Relaxed structures: amorphous Ti44Al37Ta19 oxide

A learned potential made each cell by melting and quenching, and DFT then relaxed it at 0 K.

A cell of the glass, with its volume free (Al13O67Ta7Ti15), relaxed in r2SCAN+rVV10:
102
Lattice="10.6234 0 0 0 10.6234 0 0 0 10.6234" pbc="T T T"
Al 4.89 2.722 0.128
O 9.928 7.71 0.127
Al 4.86 8.656 0.089
O 0.53 10.195 0.052
O 8.93 2.895 0.231
Ta 2.296 0.549 0.725
O 10.575 4.924 0.714
Al 1.438 3.948 0.751
Ta 5.781 5.917 0.83
O 6.389 7.807 0.773
O 4.072 7.165 0.942
O 3.957 9.936 1.073
O 5.381 3.986 1.216
O 7.609 5.451 1.242
Ta 7.836 1.415 1.274
O 3.909 1.723 1.277
O 1.376 2.226 1.314
Ti 0.054 8.989 1.471
O 1.39 7.789 1.637
O 8.646 8.965 1.624
O 2.512 4.985 1.653
Ti 9.104 4.485 1.815
Ti 2.72 6.683 2.147
O 6.461 0.522 2.233
Al 4.708 0.465 2.335
O 9.38 0.837 2.286
O 7.651 3.049 2.304
O 1.299 10.519 2.303
Ti 0.231 1.715 2.85
O 5.278 5.837 2.787
O 10.2 3.338 2.885
O 9.699 5.907 2.886
Ti 6.233 4.025 3.111
O 6.166 8.718 3.366
Ta 7.993 8.864 3.417
O 10.343 8.691 3.452
O 3.569 7.959 3.597
Al 5.18 7.32 3.701
O 3.848 0.346 3.884
O 1.669 6.252 3.949
O 5.32 3.014 4.222
O 7.38 4.787 4.218
Ta 10.529 6.771 4.281
O 8.337 7.321 4.474
O 2.03 3.066 4.582
Al 3.45 9.388 4.621
O 0.379 1.172 4.671
O 8.455 10.11 4.678
Ti 0.103 9.847 4.979
O 5.735 6.787 5.229
O 1.9 9.956 5.214
Ti 2.554 1.459 5.341
O 3.739 5.032 5.266
Al 7.348 6.104 5.325
Ti 1.949 4.721 5.436
O 8.686 1.738 5.637
O 10.608 5.442 5.662
Al 4.766 3.613 5.769
O 10.525 8.144 5.813
O 4.352 9.133 6.085
Al 8.096 0.234 6.377
O 3.851 2.251 6.415
Ti 10.212 1.812 6.49
Al 4.547 6.269 6.483
O 9.921 10.374 6.674
O 1.587 1.506 6.903
O 5.492 4.738 6.926
O 8.055 5.791 6.873
O 2.945 6.796 7.013
O 6.931 9.747 7.029
O 9.74 3.478 7.109
O 1.982 4.104 7.112
Al 9.73 5.307 7.259
Al 10.32 8.542 7.568
Ti 5.307 9.098 7.574
O 5.642 7.19 7.66
O 7.779 1.415 7.941
O 10.373 6.809 8.031
O 1.286 8.989 8.172
O 4.994 0.311 8.28
Ti 6.6 5.598 8.303
Ta 2.558 2.648 8.384
Ti 2.457 7.696 8.507
O 10.208 1.532 8.62
O 7.202 3.9 8.79
O 9.158 9.177 8.789
Ta 8.849 3.022 8.94
Ti 6.558 0.511 9.016
O 9.686 4.758 9.032
O 4.207 2.993 9.168
O 3.951 8.56 9.165
O 7.768 6.794 9.392
Al 9.913 0.015 9.464
O 2.372 1.036 9.556
O 1.649 3.601 9.673
O 5.334 5.575 9.691
O 6.385 9.347 9.667
O 1.748 6.526 9.781
Ti 10.615 6.249 9.87
Ti 8.003 8.279 10.245
O 8.432 0.33 10.407
O 6.323 1.722 10.483

A cell of the glass, with its volume free (Al12O63Ta6Ti15), relaxed in r2SCAN+rVV10:
96
Lattice="10.3799 0 0 0 10.3799 0 0 0 10.3799" pbc="T T T"
O 5.485 4.153 0.001
O 0.778 1.215 0.118
O 2.565 3.395 0.113
Ti 6.769 5.442 0.249
O 9.033 9.805 0.213
Al 3.691 9.678 0.341
O 3.113 0.949 0.713
O 7.456 7.24 0.696
Ti 4.371 3.006 0.814
Al 7.504 2.228 1.065
O 5.777 1.689 1.199
O 0.638 5.254 1.298
O 7.798 3.916 1.389
O 6.97 9.498 1.738
Al 1.54 0.882 1.781
O 4.546 9.267 1.851
Al 8.708 10.056 2
Ti 6.108 7.752 2.058
Al 5.703 0.226 2.234
O 6.325 5.67 2.238
O 10.373 0.248 2.348
O 4.204 3.881 2.346
O 7.926 1.284 2.541
O 4.188 6.942 2.553
O 8.983 6.235 2.686
O 1.261 7.765 2.742
O 1.656 2.323 2.795
Ti 0.446 6.164 2.878
O 2.287 9.949 2.941
Al 4.782 5.349 3.103
Ta 8.089 4.553 3.19
O 9.125 8.804 3.228
Ti 3.213 8.375 3.359
Al 0.517 9.316 3.403
O 9.744 3.753 3.61
O 6.721 7.838 3.661
O 5.559 0.729 3.934
O 1.672 5.125 3.892
O 6.934 3.34 4.116
Al 7.121 1.62 4.154
Ta 1.184 3.257 4.289
Ti 8.456 7.559 4.411
O 7.689 5.729 4.717
O 4.416 8.753 4.657
O 10.222 6.79 4.789
O 5.029 5.57 4.859
O 2.49 7.354 4.998
O 3.019 3.235 5.076
O 0.39 9.653 5.129
Al 4.604 0.065 5.376
O 7.804 0.844 5.523
O 2.842 0.15 5.646
O 0.645 1.98 5.722
Ti 1.215 6.077 5.762
Ti 4.039 6.839 5.903
O 8.145 8.5 5.923
O 0.543 4.389 6.04
Ti 6.655 5.471 6.248
Ta 1.225 0.191 6.466
O 4.615 1.72 6.477
Ti 3.814 3.444 6.605
O 3.141 5.441 6.601
O 5.581 9.787 6.812
O 5.72 6.93 6.896
Ta 7.616 10.011 6.937
O 8.212 5.972 7.106
O 6.069 3.989 7.176
Al 0.349 3.117 7.271
O 8.86 3.089 7.315
O 0.727 6.619 7.467
O 2.346 3.083 7.702
O 3.544 7.912 7.688
O 0.954 9.178 7.772
O 9.062 0.015 7.998
O 6.725 1.327 8.101
O 2.913 0.378 8.225
Ti 4.933 0.831 8.165
O 0.535 1.546 8.193
Ti 7.496 3.077 8.326
Ti 9.469 5.823 8.34
Ti 5.455 8.003 8.515
Ta 1.943 7.828 8.647
O 7.224 8.611 8.577
O 0.226 4.302 8.814
O 4.334 2.189 9.205
Ta 2.256 1.769 9.27
O 7.894 4.822 9.315
Al 9.648 0.8 9.509
O 9.616 7.197 9.457
O 4.913 9.648 9.451
O 2.316 6.145 9.555
O 5.465 6.749 9.724
O 8.368 2.048 9.926
Al 8.332 8.32 9.944
Ti 1.416 4.782 10.176
O 2.32 8.735 10.247

A cell of the glass, with its volume free (Al13O67Ta7Ti15), relaxed in r2SCAN+rVV10:
102
Lattice="10.5654 0 0 0 10.5654 0 0 0 10.5654" pbc="T T T"
Ti 6.664 1.85 0.333
O 5.135 10.192 0.287
O 6.685 8.037 0.433
O 7.609 10.523 0.451
O 1.601 1.314 0.602
O 5.301 5.695 0.579
O 0.58 6.994 0.793
O 2.964 4.015 0.909
Al 9.411 7.159 0.964
Ta 1.32 3.246 1.111
O 10.31 10.524 1.069
O 8.007 6.088 1.185
Ti 3.894 9.361 1.19
O 3.02 7.289 1.426
O 0.133 4.355 1.986
O 8.828 8.485 1.961
O 8.081 1.786 2.09
Al 4.548 6.453 2.072
Ta 8.613 10.519 2.054
O 5.678 2.082 2.178
O 3.254 0.223 2.297
Ti 1.132 0.327 2.301
O 5.03 8.28 2.259
Ti 6.942 7.873 2.439
O 1.422 9.037 2.635
O 1.313 2.139 2.845
Ta 1.84 7.254 3.014
O 6.052 6.304 3.073
O 7.058 9.807 3.09
Ti 4.29 1.499 3.179
Al 7.098 2.845 3.2
O 8.229 4.282 3.349
O 3.399 5.684 3.28
O 10.055 0.295 3.444
O 0.148 6.515 3.433
Al 9.95 4.805 3.52
O 5.817 4.02 3.881
O 3.33 2.88 4.117
O 7.868 7.239 4.067
Al 4.165 4.456 4.319
Ti 7.186 5.428 4.449
O 5.063 0.626 4.47
O 7.42 1.82 4.639
Al 1.585 2.543 4.645
O 0.292 3.755 4.686
O 2.622 7.774 4.652
Ti 6.776 10.445 4.89
O 1.401 0.783 5.105
O 8.554 9.484 5.129
O 9.249 5.592 5.215
Ti 9.273 7.553 5.241
Ti 10.206 10.322 5.299
O 0.31 8.565 5.502
O 5.864 9.02 5.614
O 7.199 4.274 5.999
O 4.223 4.545 6.089
Al 10.543 4.756 6.126
O 1.241 5.95 6.131
O 6.116 6.413 6.177
Al 7.16 2.525 6.266
O 2.03 2.837 6.452
Ta 1.946 7.637 6.466
O 6.962 0.67 6.704
O 9.826 0.461 6.867
Ti 2.088 0.693 6.909
Al 3.772 3.039 6.98
Al 5.806 4.786 6.995
O 8.927 7.467 6.975
O 3.845 1.165 7.13
Ta 5.476 7.959 7.091
O 2.092 9.524 7.073
O 5.589 2.785 7.219
O 3.698 7.39 7.197
O 8.282 2.582 7.651
O 10.483 4.004 7.672
Al 5.49 0.891 7.768
Al 8.381 0.773 8.031
O 5.319 9.671 8.173
Al 1.39 3.224 8.296
O 0.957 7.391 8.278
O 1.422 1.414 8.481
Ti 9.553 8.327 8.494
O 3.125 3.628 8.573
O 8.188 9.612 8.564
O 5.62 5.145 8.741
O 6.493 7.589 8.705
O 6.626 0.993 9.142
Ti 9.058 3.492 9.065
O 8.229 5.095 9.092
O 9.452 1.371 9.402
O 0.245 9.419 9.369
O 2.983 6.052 9.673
Ti 6.559 9.473 9.708
O 8.933 7.37 9.826
Ti 0.39 0.554 9.853
O 0.489 3.454 9.947
Ti 4.249 4.371 9.974
Ta 1.879 7.427 10.012
Ta 6.934 6.199 10.077
O 5.167 2.892 10.32
O 2.8 9.066 10.253
O 7.842 3.065 10.477

A cell of the glass, with its volume free (Al12O63Ta6Ti15), relaxed in r2SCAN+rVV10:
96
Lattice="10.3488 0 0 0 10.3488 0 0 0 10.3488" pbc="T T T"
O 10.323 2.041 0.149
O 6.944 5.927 0.098
Ti 7.239 10.101 0.07
Al 9.073 3.23 0.23
Al 4.175 0.399 0.356
Ta 0.881 6.147 0.41
O 9.731 7.389 0.366
O 4.497 6.592 0.722
O 6.982 8.244 0.92
O 1.892 7.716 1.072
O 8.891 9.991 1.076
O 2.057 4.774 1.199
Ti 0.218 9.17 1.218
O 4.872 1.639 1.35
Ti 6.198 3.052 1.514
O 7.96 3.279 1.551
O 4.088 9.563 1.709
Ti 6.255 6.29 1.868
Ta 3.619 7.808 2.042
O 6.682 0.011 2.144
O 1.26 0.064 2.067
O 5.573 4.63 2.417
O 0.309 5.853 2.365
Ti 7.97 8.768 2.507
O 7.91 6.712 2.552
O 9.802 8.356 2.761
O 0.663 2.687 2.882
Ti 5.262 0.675 3.022
Ta 1.564 4.362 3.02
O 5.188 7.278 3.037
O 5.879 2.439 3.333
O 3.099 2.954 3.327
Ta 1.538 1.138 3.661
Ti 9.436 6.46 3.702
O 3.11 5.287 3.844
O 2.792 7.798 3.766
O 3.316 0.298 3.921
Ti 4.589 3.765 4.062
O 7.389 8.673 4.132
O 0.272 0.11 4.534
O 0.222 4.8 4.472
O 7.946 5.192 4.542
O 5.877 0.197 4.794
Ti 3.67 6.635 5.051
O 9.926 7.431 5.063
Al 9.161 4.103 5.245
O 5.239 5.484 5.227
Al 3.352 9.611 5.376
O 1.828 2.033 5.51
O 4.875 2.645 5.488
O 4.582 8.276 5.505
Al 6.353 8.83 5.524
Al 0.009 9.066 5.641
O 9.488 2.454 5.687
O 1.819 9.065 6.04
Ti 6.871 5.627 6.178
O 8.659 9.727 6.279
O 3.054 4.167 6.444
O 7.221 7.408 6.402
Ti 5.638 1.039 6.464
O 3.819 0.498 6.559
Al 8.791 1.093 6.642
O 2.547 6.634 6.583
Al 0.659 2.526 6.765
Ti 3.347 2.461 6.786
O 8.468 4.702 6.759
O 7.258 1.791 7.124
O 6.028 9.639 7.138
O 0.569 4.271 7.395
O 10.296 8.359 7.408
Al 8.514 8.277 7.502
Al 2.189 5.165 7.64
O 10.177 1.213 7.734
Ti 1.749 8.048 7.673
O 6.159 4.742 7.813
O 4.939 2.181 7.984
O 1.993 2.266 8.054
Ti 9.406 4.988 8.33
O 3.167 8.834 8.408
Al 4.933 8.918 8.352
O 8.609 6.635 8.462
O 5.404 7.249 8.488
Ti 6.523 2.857 8.689
O 1.245 6.361 8.81
O 3.466 5.077 8.878
O 8.354 3.542 8.97
O 7.912 8.959 9.069
Ta 5.158 5.621 9.348
Ta 1.048 1.067 9.383
O 0.679 9.613 9.723
O 5.359 9.916 9.739
O 7.123 1.536 9.972
O 2.726 1.034 10.146
O 5.644 3.746 10.139
Al 8.039 7.33 10.055
O 9.97 4.749 10.235

A cell of the glass, with its volume free (Al13O67Ta7Ti15), relaxed in r2SCAN+rVV10:
102
Lattice="10.6565 0 0 0 10.6565 0 0 0 10.6565" pbc="T T T"
O 9.264 4.751 0.253
O 1.556 4.433 0.457
O 1.57 1.413 0.608
O 5.399 1.144 0.718
Ti 2.172 6.174 0.687
O 8.434 2.159 0.78
O 3.872 3.12 0.948
Al 7.244 6.955 0.908
O 3.532 9.911 1.009
Ta 5.408 9.761 1.054
Ti 1.744 10.261 1.053
O 3.858 5.775 1.2
O 5.855 7.947 1.173
Ta 8.75 0.435 1.4
Al 2.017 2.941 1.417
Ti 10.343 8.002 1.372
O 10.353 9.93 1.366
Ti 5.219 4.575 1.512
Al 10.463 4.685 1.577
O 1.69 8.315 1.609
O 6.967 5.405 1.723
O 0.541 6.267 1.652
O 8.665 7.546 1.685
O 7.224 10.208 1.845
Ti 4.758 1.816 2.363
O 5.981 3.066 2.393
O 0.612 3.43 2.505
O 2.865 2.176 2.938
O 5.023 10.601 2.974
O 9.219 1.094 3.144
O 9.494 5.078 3.136
O 1.727 10.419 3.161
Al 7.7 4.93 3.279
O 5.019 5.036 3.464
O 10.546 7.957 3.459
Ti 1.66 8.526 3.566
O 2.912 7.309 3.929
O 2.162 4.729 4.249
O 7.659 6.445 4.201
Al 9.487 6.724 4.214
O 4.936 1.914 4.422
O 7.452 3.666 4.415
Ti 0.556 4.159 4.385
Ta 2.221 1.275 4.469
Ti 3.868 5.805 4.59
O 0.479 2.024 4.681
Ta 5.492 0.019 4.916
O 6.377 9.051 4.852
O 7.242 0.863 5.042
Ta 9.079 1.3 5.007
Ti 5.754 3.449 5.125
O 3.409 10.417 5.142
O 10.584 5.809 5.271
O 5.096 6.871 5.518
O 1.358 8.959 5.501
O 8.957 7.88 5.617
O 9.807 10.466 5.711
O 4.241 4.41 5.848
Ta 6.895 7.367 5.754
O 2.818 2.29 5.937
Ti 10.376 8.729 6.336
O 0.766 3.901 6.446
O 9.137 2.518 6.577
Al 2.671 9.651 6.587
O 6.289 2.935 6.677
Al 0.629 5.697 6.938
O 5.132 10.534 6.866
Ti 2.856 3.724 7.127
O 7.225 6.069 7.082
O 2.434 5.628 7.285
O 1.832 0.3 7.398
O 0.428 7.355 7.46
O 7.909 0.457 7.619
O 6.793 8.477 7.597
Al 7.523 2.287 7.684
O 2.825 8.444 7.794
Ti 10.365 3.215 7.959
O 10.294 9.375 8.103
Ti 6.266 10.218 8.216
Al 3.334 6.843 8.302
O 10.237 5.107 8.351
O 1.559 2.895 8.463
O 4.066 3.579 8.51
Al 6.546 6.878 8.494
Ti 9.31 0.071 8.738
O 8.44 3.254 8.833
O 4.921 6.579 8.821
O 6.233 1.588 8.867
Ti 1.736 1.013 9.017
O 10.381 1.498 8.961
Al 1.006 8.272 8.975
O 3.504 1.152 9.415
Al 9.432 6.049 9.65
O 2.184 6.963 9.694
Ta 4.833 2.424 9.812
O 7.702 6.631 9.831
O 5.641 9.69 9.804
O 1.392 9.843 9.885
O 10.346 7.513 10.123
O 8.499 10.285 10.211
Al 7.963 3.539 10.497
O 6.175 3.841 10.523

A cell of the glass, with its volume free (Al12O63Ta6Ti15), relaxed in r2SCAN+rVV10:
96
Lattice="10.3342 0 0 0 10.3342 0 0 0 10.3342" pbc="T T T"
O 3.494 5.233 0.043
Al 7.344 3.419 0.085
O 1.283 3.806 0.156
Ti 4.757 6.62 0.254
O 1.121 9.14 0.279
O 5.942 10.082 0.381
O 5.721 2.465 0.5
O 0.639 6.171 0.66
O 6.68 7.4 0.694
O 8.409 9.411 0.695
Al 2.704 9.567 0.682
O 6.235 4.752 0.883
O 3.689 7.99 0.865
Ta 9.968 4.55 1.026
O 3.557 0.872 1.083
O 8.663 2.835 1.237
Ti 9.171 0.906 1.324
Ti 2.282 4.919 1.768
Ti 6.926 9.266 1.782
Al 5.256 3.402 1.995
O 8.626 5.527 2.021
O 3.57 3.821 2.209
O 4.978 6.516 2.334
O 0.176 0.728 2.408
O 7.592 0.556 2.526
Ta 6.837 5.923 2.456
O 0.754 4.284 2.551
O 2.646 9.475 2.565
Al 3.811 7.856 2.681
Ti 4.032 0.47 2.78
O 2.376 6.571 2.837
O 5.194 9.229 2.934
O 5.293 1.863 3.123
O 7.548 7.838 3.063
O 6.24 4.158 3.288
Al 1.336 0.329 3.661
O 2.711 1.518 3.686
O 10.205 6.832 4.04
Ti 7.095 1.568 4.126
O 8.599 2.451 4.466
O 7.07 5.904 4.459
Ta 1.686 7.239 4.543
O 3.705 7.878 4.494
O 1.306 9.123 4.556
Ta 8.504 7.284 4.752
O 6.791 0.012 5.036
O 4.263 0.251 5.025
Ti 4.063 2.139 4.97
O 4.061 4.064 5.027
Ti 5.095 9.014 5.123
O 0.492 0.878 5.225
O 1.049 3.654 5.295
Ti 5.912 4.591 5.359
O 9.108 8.991 5.392
O 5.93 2.461 5.528
Ti 10.111 2.562 5.671
O 2.227 5.886 5.771
O 6.769 8.11 5.845
Al 2.58 4.14 6.095
O 8.718 6.252 6.301
O 5.228 5.985 6.366
Ti 0.605 9.577 6.368
O 3.041 2.321 6.451
O 0.948 7.743 6.453
Ti 7.856 9.73 6.601
O 7.963 1.235 6.844
O 4.515 8.66 6.862
O 6.851 4.164 6.961
O 9.225 3.41 7.136
Al 6.69 2.391 7.327
O 2.181 9.998 7.342
Ti 5.893 7.263 7.415
Al 1.58 6.264 7.452
O 0.664 1.919 7.604
O 9.576 10.004 7.596
Al 2.336 1.397 7.796
O 2.524 4.664 7.81
Ta 8.688 5.107 7.854
O 5.434 1.346 8.055
O 0.107 5.587 8.084
Al 3.292 8.679 8.174
O 7.107 9.026 8.186
Ti 9.324 1.541 8.307
O 7.213 6.456 8.474
O 2.089 7.436 8.69
O 7.606 2.458 8.941
O 4.711 7.37 8.915
O 3.176 2.244 9.143
O 9.477 7.667 9.284
Al 2.651 3.94 9.396
O 3.585 9.898 9.404
Ti 7.855 8.09 9.608
Ta 4.872 1.026 9.798
O 8.633 4.644 9.793
O 9.797 1.128 9.948
Al 0.775 7.609 9.965
